Relaxed structures from a DFT study of the aqueous cleavage of the Si-O bond of SiF3-OSiH3 (a cluster model of SiO2) by HF with acetic acid; 3 further explicit waters, its parts already together

They can include metastable forms and fragments. Learned potentials proposed many of the starting structures.

The reactants' complex (2 C, 4 F, 14 H, 6 O and 2 Si atoms, singlet), relaxed in B3LYP-D4 in a continuum of water:
28
pbc="F F F"
F -2.817 -1.177 -1.099
Si -2.245 0.289 -0.877
F -2.395 0.57 0.674
F -3.266 1.239 -1.635
O -0.774 0.372 -1.443
Si 0.569 1.209 -1.958
F -1.322 3.027 -0.4
C -0.301 -3.317 -0.968
C 0.337 -2.283 -0.088
O 1.586 -2.012 -0.412
O -0.259 -1.726 0.834
O -0.289 2.89 1.79
O 2.876 -0.233 1.007
O 0.571 0.401 2.312
H 1.4 0.229 -2.689
H 0.153 2.298 -2.866
H 1.304 1.728 -0.789
H -0.901 2.972 0.52
H -0.489 -2.861 -1.953
H -1.25 -3.656 -0.539
H 0.383 -4.164 -1.12
H 2.026 -1.305 0.171
H -0.009 1.954 1.989
H -0.926 3.126 2.483
H 2.167 0.151 1.578
H 3.161 0.494 0.431
H 0.215 -0.369 1.798
H 0.492 0.155 3.247

The products' complex (2 C, 4 F, 14 H, 6 O and 2 Si atoms, singlet), relaxed in B3LYP-D4 in a continuum of water:
28
pbc="F F F"
F 3.888 2.162 -1.367
Si 2.969 0.93 -1.912
F 3.466 0.008 -0.539
F 2.522 1.824 -3.257
O -2.152 -0.401 0.556
Si -3.172 -1.461 1.321
F 3.704 -0.174 -2.861
C 0.52 -1.399 2.979
C 1.161 -0.855 1.743
O 2.475 -0.839 1.747
O 0.509 -0.456 0.77
O 1.373 0.78 -1.472
O -0.624 1.713 -2.691
O -2.643 1.496 -1.26
H -4.513 -1.228 0.74
H -2.746 -2.864 1.088
H -3.206 -1.208 2.784
H 1.133 0.291 -0.645
H -0.285 -0.722 3.298
H 0.059 -2.368 2.725
H 1.248 -1.542 3.786
H -2.491 0.805 -0.558
H 0.208 1.322 -2.2
H 2.833 -0.491 0.885
H -0.766 1.192 -3.501
H -1.488 1.615 -2.071
H -2.815 2.325 -0.785
H -1.169 -0.456 0.698

An intermediate (2 C, 4 F, 14 H, 6 O and 2 Si atoms, singlet), relaxed in B3LYP-D4 in a continuum of water:
28
pbc="F F F"
F -0.219 2.734 2.077
Si 0.315 1.159 1.904
F -0.886 0.523 2.872
F 1.508 1.644 0.784
O -0.867 1.036 0.439
Si -1.596 2.336 -0.371
F 1.397 1.253 3.163
C 1.55 -0.831 -3.35
C 1.537 -0.387 -1.922
O 1.674 0.918 -1.764
O 1.397 -1.158 -0.971
O 0.834 -0.56 1.516
O -0.824 -2.539 2.106
O -1.895 -1.207 -0.081
H -2.222 1.723 -1.562
H -2.624 2.964 0.483
H -0.549 3.298 -0.758
H 0.243 -1.306 1.828
H 2.421 -0.403 -3.868
H 1.564 -1.925 -3.412
H 0.647 -0.442 -3.846
H -1.497 -1.577 -0.885
H 1.103 -0.764 0.566
H 1.641 1.176 -0.807
H -0.469 -3.44 2.044
H -1.303 -2.504 2.95
H -1.618 -1.81 0.647
H -1.261 0.092 0.221

An intermediate (2 C, 4 F, 14 H, 6 O and 2 Si atoms, singlet), relaxed in B3LYP-D4 in a continuum of water:
28
pbc="F F F"
F -2.995 -0.015 -0.434
Si -1.86 0.853 -1.31
F -2.96 1.161 -2.474
F -1.753 1.928 -0.066
O -0.861 -0.445 -1.438
Si 0.46 -0.876 -2.333
F -0.743 1.86 -2.163
C 0.233 -3.311 0.996
C 0.372 -1.846 1.267
O 1.345 -1.187 0.889
O -0.642 -1.329 1.929
O 1.624 1.347 1.252
O -0.706 1.328 2.382
O 1.468 2.75 -0.86
H 0.724 -2.305 -2.061
H 0.17 -0.7 -3.778
H 1.65 -0.072 -1.976
H -1.319 1.689 1.712
H -0.579 -3.453 0.264
H -0.055 -3.84 1.916
H 1.167 -3.718 0.59
H 2.232 2.621 -1.443
H 0.781 1.53 1.772
H 1.572 1.887 0.366
H -0.573 -0.344 2.088
H -0.989 1.667 3.246
H 1.552 0.348 1.053
H 0.686 2.471 -1.386

An intermediate (2 C, 4 F, 14 H, 6 O and 2 Si atoms, singlet), relaxed in B3LYP-D4 in a continuum of water:
28
pbc="F F F"
F 0.658 -1.112 2.073
Si 0.242 -2.311 0.893
F 1.582 -3.2 1.385
F -0.056 -3.418 -0.335
O -1.007 -1.243 0.263
Si -2.385 -0.712 1.015
F -0.797 -3.055 1.975
C 0.852 3.446 0.575
C 0.964 1.96 0.69
O 1.26 1.226 -0.261
O 0.727 1.486 1.893
O 0.063 1.231 -2.714
O 1.414 -1.394 -0.304
O -1.099 -0.936 -2.237
H -3.415 -1.778 1.064
H -2.104 -0.241 2.39
H -2.899 0.414 0.2
H -0.59 -0.042 -2.478
H 1.608 3.91 1.228
H -0.136 3.768 0.935
H 1.007 3.764 -0.462
H 0.703 1.176 -3.442
H -1.029 -1.093 -1.204
H 0.596 1.388 -1.899
H 1.383 -0.389 -0.258
H 2.345 -1.661 -0.223
H -0.65 -1.674 -2.686
H 0.763 0.489 1.925

An intermediate (2 C, 4 F, 14 H, 6 O and 2 Si atoms, singlet), relaxed in B3LYP-D4 in a continuum of water:
28
pbc="F F F"
F 0.029 3.503 -0.173
Si 0.404 1.964 0.387
F 0.348 2.507 1.988
F 0.199 1.312 -1.142
O -1.512 1.692 0.619
Si -2.402 2.025 2.022
F 2.048 2.219 0.226
C 3.265 -2.777 -1.789
C 2.13 -2.128 -1.057
O 2.483 -1.075 -0.355
O 0.97 -2.553 -1.117
O 0.643 0.291 0.979
O -0.928 -1.514 0.268
O -2.649 0.002 -1.078
H -3.787 1.629 1.683
H -1.9 1.213 3.148
H -2.326 3.469 2.31
H 0.859 0.249 1.923
H 3.705 -2.049 -2.489
H 4.05 -3.057 -1.07
H 2.918 -3.661 -2.335
H -2.492 0.133 -2.028
H -0.358 -0.724 0.66
H 1.732 -0.608 0.133
H -1.623 -1.087 -0.312
H -0.241 -1.975 -0.333
H -3.605 -0.14 -0.982
H -1.96 1.138 -0.086
